Relaxed crystal structures

AgAuCl2 (C2/m), relaxed in r2SCAN+rVV10:
{"group": "C2/m", "cell": {"a": 5.978, "b": 5.823, "c": 5.697, "beta": 86.36}, "sites": [["Ag", "2a", 0, 0, 0], ["Au", "2b", 0, 0.5, 0], ["Cl", "4i", 0.252, 0, 0.3241]]}

AgAuI2 (C2/m), relaxed in r2SCAN+rVV10:
{"group": "C2/m", "cell": {"a": 6.016, "b": 5.979, "c": 7.271, "beta": 87.32}, "sites": [["Ag", "2a", 0, 0, 0], ["Au", "2b", 0, 0.5, 0], ["I", "4i", 0.2534, 0, 0.3023]]}

AgRhSe2 (R3m), relaxed in r2SCAN+rVV10:
{"group": "R3m", "cell": {"a": 3.713, "c": 20.589}, "sites": [["Rh", "3a", 0, 0, 0], ["Ag", "3a", 0, 0, 0.151], ["Se", "3a", 0, 0, 0.2733], ["Se", "3a", 0, 0, 0.7314]]}

AgScSe2 (R-3m), no spin, relaxed in r2SCAN+rVV10:
{"group": "R-3m", "cell": {"a": 3.906, "c": 23.527}, "sites": [["Ag", "3a", 0, 0, 0], ["Sc", "3b", 0, 0, 0.5], ["Se", "6c", 0, 0, 0.1043]]}

AgAsSe2 (R3m), relaxed in r2SCAN+rVV10:
{"group": "R3m", "cell": {"a": 3.836, "c": 21.809}, "sites": [["As", "3a", 0, 0, 0], ["Ag", "3a", 0, 0, 0.1507], ["Se", "3a", 0, 0, 0.2668], ["Se", "3a", 0, 0, 0.7434]]}

AgScSe2 (P63mc), relaxed in r2SCAN+rVV10:
{"group": "P6_3mc", "cell": {"a": 3.9, "c": 14.214}, "sites": [["Sc", "2b", "1/3", "2/3", 0], ["Ag", "2b", "1/3", "2/3", 0.2222], ["Se", "2b", "1/3", "2/3", 0.3999], ["Se", "2a", 0, 0, 0.112]]}
